Relaxed structures: Pm-3m PbTiO3(100) on R-3m TlBiS2(01-12)

2 cells of PbTiO3(100) on 1 of TlBiS2(01-12), with [010] along [2-1-10]; the film is strained by +4.3% and −1.7% in the plane and −0.7% along its normal. The learned potential PET-MAD placed the film on the substrate, for up to three pairs of terminations. DFT then relaxed up to 6 Å on each side of the interface, with the rest of the substrate held and the rest of the film rigid, and the same atoms of each slab alone.

The interface (7 Bi, 30 O, 10 Pb, 14 S, 10 Ti and 7 Tl atoms), relaxed in r2SCAN+rVV10:
78
Lattice="4.1005 0 0 0 7.7228 0 0 0 56" pbc="T T F"
S 4.097 6.053 6.725
Tl 4.096 0.903 7.936
Bi 2.044 5.088 8.177
S 2.047 7.155 9.804
S 0 3.895 9.977
Tl 2.053 2.239 11.539
Bi 0 6.008 11.589
S 2.05 5.01 13.204
S 0 0.638 13.368
Tl 0 3.368 14.976
Bi 2.05 7.23 14.976
S 0 6.099 16.584
S 2.05 1.727 16.749
Bi 0 0.596 18.356
Tl 2.05 4.457 18.356
S 2.05 7.187 19.964
S 0 2.815 20.129
Bi 2.05 1.684 21.737
Tl 0 5.546 21.737
S 0 0.553 23.345
S 2.05 3.904 23.509
Bi 0 2.706 25.063
Tl 2.039 6.29 25.449
S 2.052 1.473 26.49
S 4.083 4.628 27.293
Bi 2.1 3.042 28.535
S 4.093 1.291 29.23
Tl 2.145 6.811 29.399
O 3.976 6.972 31.583
Ti 0.17 1.238 31.692
O 3.99 3.176 31.723
O 1.945 5.067 31.689
O 1.936 1.204 31.766
Ti 0.166 5.081 31.882
Pb 2.318 3.098 33.543
O 3.959 1.183 33.646
Pb 2.325 7.077 33.595
O 4.017 5.122 33.679
Ti 0.139 1.224 35.635
O 1.954 1.214 35.636
O 3.988 3.151 35.61
O 3.98 7.013 35.64
Ti 0.155 5.084 35.674
O 1.96 5.085 35.678
O 0.02 1.221 37.581
Pb 2.07 3.152 37.581
O 0.02 5.083 37.581
Pb 2.07 7.013 37.581
Ti 0.02 1.221 39.533
O 2.07 1.221 39.533
O 0.02 3.152 39.533
Ti 0.02 5.083 39.533
O 2.07 5.083 39.533
O 0.02 7.013 39.533
O 0.02 1.221 41.484
Pb 2.07 3.152 41.484
O 0.02 5.083 41.484
Pb 2.07 7.013 41.484
Ti 0.02 1.221 43.436
O 2.07 1.221 43.436
O 0.02 3.152 43.436
Ti 0.02 5.083 43.436
O 2.07 5.083 43.436
O 0.02 7.013 43.436
Pb 2.321 3.151 45.349
Pb 2.321 7.013 45.349
O 3.997 1.222 45.386
O 3.997 5.084 45.386
Ti 0.183 1.224 47.388
O 1.967 1.22 47.365
O 3.928 3.15 47.362
Ti 0.183 5.086 47.388
O 1.967 5.082 47.365
O 3.928 7.012 47.362
Pb 2.551 3.15 49.244
Pb 2.551 7.012 49.244
O 3.937 1.22 49.251
O 3.937 5.081 49.251

The slab of R-3m TlBiS2(01-12) alone (7 Bi, 14 S and 7 Tl atoms), relaxed in r2SCAN+rVV10:
28
Lattice="4.1005 0 0 0 7.7228 0 0 0 38.4" pbc="T T F"
S 4.097 6.053 7.57
Tl 4.096 0.903 8.78
Bi 2.044 5.088 9.022
S 2.047 7.155 10.648
S 0 3.895 10.822
Tl 2.053 2.239 12.384
Bi 0 6.008 12.433
S 2.05 5.01 14.048
S 0 0.638 14.213
Tl 0 3.368 15.821
Bi 2.05 7.23 15.821
S 0 6.099 17.428
S 2.05 1.727 17.593
Bi 0 0.596 19.201
Tl 2.05 4.457 19.201
S 2.05 7.187 20.809
S 0 2.815 20.973
Bi 2.05 1.684 22.581
Tl 0 5.546 22.581
S 0 0.553 24.189
S 2.05 3.904 24.353
Bi 0 2.899 25.961
Tl 2.051 6.694 26.029
S 4.1 5.002 27.589
S 2.051 1.759 27.753
Bi 2.05 3.834 29.388
Tl 0.004 0.3 29.579
S 0 2.819 30.813

The strained slab of Pm-3m PbTiO3(100) alone (30 O, 10 Pb and 10 Ti atoms), relaxed in r2SCAN+rVV10:
50
Lattice="4.1005 0 0 0 7.7228 0 0 0 30.72" pbc="T T F"
O 0.157 3.15 6.563
O 0.157 7.011 6.562
O 2.211 1.219 6.689
O 2.211 5.08 6.689
Ti 3.989 1.222 6.756
Ti 3.989 5.083 6.756
Pb 1.862 3.153 8.426
Pb 1.862 7.014 8.425
O 0.133 1.219 8.568
O 0.133 5.08 8.568
O 0.146 3.15 10.54
O 0.146 7.012 10.541
O 2.183 1.221 10.575
Ti 3.992 1.223 10.583
O 2.183 5.081 10.575
Ti 3.992 5.084 10.583
O 0.02 1.22 12.495
Pb 2.07 3.151 12.495
O 0.02 5.081 12.495
Pb 2.07 7.012 12.495
Ti 0.02 1.22 14.447
O 2.07 1.22 14.447
O 0.02 3.151 14.447
Ti 0.02 5.081 14.447
O 2.07 5.081 14.447
O 0.02 7.012 14.447
O 0.02 1.22 16.398
Pb 2.07 3.151 16.398
O 0.02 5.081 16.398
Pb 2.07 7.012 16.398
Ti 0.02 1.22 18.35
O 2.07 1.22 18.35
O 0.02 3.151 18.35
Ti 0.02 5.081 18.35
O 2.07 5.081 18.35
O 0.02 7.012 18.35
O 3.997 1.221 20.3
Pb 2.321 3.15 20.263
O 3.997 5.082 20.3
Pb 2.321 7.011 20.263
Ti 0.183 1.223 22.302
O 1.966 1.219 22.279
O 3.928 3.149 22.276
Ti 0.183 5.084 22.302
O 1.966 5.08 22.279
O 3.928 7.01 22.276
O 3.937 1.218 24.165
Pb 2.55 3.149 24.158
O 3.937 5.08 24.165
Pb 2.55 7.01 24.158

The interface (7 Bi, 30 O, 10 Pb, 14 S, 10 Ti and 7 Tl atoms), relaxed in r2SCAN+rVV10:
78
Lattice="4.1005 0 0 0 7.7228 0 0 0 57.6" pbc="T T F"
S 4.097 6.053 7.13
Tl 4.096 0.903 8.34
Bi 2.044 5.088 8.582
S 2.047 7.155 10.209
S 0 3.895 10.382
Tl 2.053 2.239 11.944
Bi 0 6.008 11.994
S 2.05 5.01 13.609
S 0 0.638 13.773
Tl 0 3.368 15.381
Bi 2.05 7.23 15.381
S 0 6.099 16.989
S 2.05 1.727 17.153
Bi 0 0.596 18.761
Tl 2.05 4.457 18.761
S 2.05 7.187 20.369
S 0 2.815 20.534
Bi 2.05 1.684 22.141
Tl 0 5.546 22.141
S 0 0.553 23.749
S 2.05 3.904 23.914
Bi 4.099 2.73 25.488
Tl 2.05 6.432 25.754
S 2.054 1.545 27
S 0.019 4.766 27.538
Bi 1.994 3.324 28.862
S 0.027 1.704 29.905
Tl 1.982 7.292 30.145
O 1.49 7.609 32.737
Pb 4.075 1.817 32.794
O 1.483 3.697 32.802
Pb 0.043 5.561 32.868
Ti 1.825 7.581 34.639
O 1.534 1.782 34.74
Ti 1.824 3.694 34.683
O 3.622 3.788 34.695
O 1.487 5.652 34.655
O 3.615 7.525 34.675
Pb 3.968 1.752 36.702
O 1.558 3.731 36.662
Pb 3.95 5.641 36.695
O 1.562 7.565 36.654
O 1.684 1.779 38.607
Ti 1.684 3.71 38.607
O 3.734 3.71 38.607
O 1.684 5.641 38.607
Ti 1.684 7.571 38.607
O 3.734 7.571 38.607
Pb 3.734 1.779 40.559
O 1.684 3.71 40.559
Pb 3.734 5.641 40.559
O 1.684 7.571 40.559
O 1.684 1.779 42.511
Ti 1.684 3.71 42.511
O 3.734 3.71 42.511
O 1.684 5.641 42.511
Ti 1.684 7.571 42.511
O 3.734 7.571 42.511
Pb 3.734 1.779 44.462
O 1.684 3.71 44.462
Pb 3.734 5.641 44.462
O 1.684 7.571 44.462
O 1.817 1.778 46.409
Ti 1.557 3.715 46.375
O 3.849 3.709 46.379
O 1.817 5.639 46.409
Ti 1.557 7.576 46.375
O 3.849 7.57 46.379
O 1.796 3.708 48.385
O 1.796 7.569 48.385
Pb 3.512 1.781 48.522
Pb 3.512 5.643 48.522
Ti 1.543 3.711 50.2
Ti 1.543 7.572 50.2
O 3.867 3.711 50.275
O 3.867 7.572 50.275
O 1.81 1.779 50.404
O 1.81 5.64 50.404

The strained slab of Pm-3m PbTiO3(100) alone (30 O, 10 Pb and 10 Ti atoms), relaxed in r2SCAN+rVV10:
50
Lattice="4.1005 0 0 0 7.7228 0 0 0 30.72" pbc="T T F"
Pb 0.109 1.748 6.563
O 1.504 3.684 6.555
Pb 0.11 5.61 6.563
O 1.504 7.546 6.555
O 1.485 1.755 8.449
Ti 1.836 3.683 8.419
O 3.628 3.688 8.439
O 1.485 5.616 8.45
Ti 1.836 7.545 8.419
O 3.628 7.549 8.439
O 1.564 3.687 10.423
O 1.564 7.548 10.423
Pb 3.968 1.749 10.463
Pb 3.968 5.61 10.463
O 1.685 1.754 12.369
Ti 1.685 3.685 12.369
O 3.736 3.685 12.369
O 1.685 5.616 12.369
Ti 1.685 7.546 12.369
O 3.736 7.546 12.369
Pb 3.736 1.754 14.321
O 1.685 3.685 14.321
Pb 3.736 5.616 14.321
O 1.685 7.546 14.321
O 1.685 1.754 16.273
Ti 1.685 3.685 16.273
O 3.736 3.685 16.273
O 1.685 5.616 16.273
Ti 1.685 7.546 16.273
O 3.736 7.546 16.273
Pb 3.736 1.754 18.225
O 1.685 3.685 18.225
Pb 3.736 5.616 18.225
O 1.685 7.546 18.225
Ti 1.558 3.69 20.137
O 3.851 3.684 20.141
O 3.851 7.546 20.141
Ti 1.558 7.551 20.137
O 1.819 1.753 20.171
O 1.819 5.614 20.171
O 1.798 3.683 22.147
O 1.798 7.545 22.147
Pb 3.514 1.756 22.284
Pb 3.514 5.618 22.284
Ti 1.544 3.686 23.963
O 3.869 3.686 24.038
Ti 1.544 7.547 23.963
O 3.869 7.547 24.038
O 1.811 1.754 24.166
O 1.811 5.615 24.166
